Relaxed point defects in Y4Pt2N (Fd-3m)

Each is one defect in a periodic cell, named by the atoms that it adds and removes. Nearby atoms may have rearranged, and its site needn't be the most stable one. Unless it was free, the lattice is the bulk crystal's, which may come from another functional.

One interstitial He atom (HeN4Pt8Y16), relaxed in r2SCAN with the lattice free:
29
Lattice="0.0008 -6.5953 -6.5942 -6.6604 -6.6605 0.0655 -6.5953 0.0007 -6.5942" pbc="T T T"
Y -8.238 -8.271 -10.644
Pt -10.336 -10.471 -10.315
Pt -6.048 -6.277 -10.348
Y -13.183 -10.032 -9.904
N -9.867 -6.641 -9.877
Y -10.601 -8.258 -8.332
Y -8.303 -10.679 -8.187
Y -5.902 -8.26 -8.189
Y -8.242 -5.84 -8.209
Y -4.972 -4.927 -7.32
Pt -7.244 -2.958 -7.103
Pt -2.843 -7.064 -6.98
Y -3.355 -9.904 -6.561
N -6.62 -6.639 -6.561
N -3.328 -3.271 -6.594
He -5.055 -1.543 -6.594
Y -6.594 -0.005 -6.594
Pt -6.195 -10.416 -6.142
Pt -10.301 -6.015 -6.02
Y -8.332 -8.287 -5.802
Y -4.999 -7.357 -4.933
Y -7.419 -5.017 -4.914
Y -2.58 -4.956 -4.936
Y -5.001 -2.658 -4.791
N -6.618 -3.392 -3.245
Y -3.228 -0.076 -3.218
Pt -6.982 -7.211 -2.775
Pt -2.788 -2.923 -2.808
Y -4.988 -5.021 -2.479
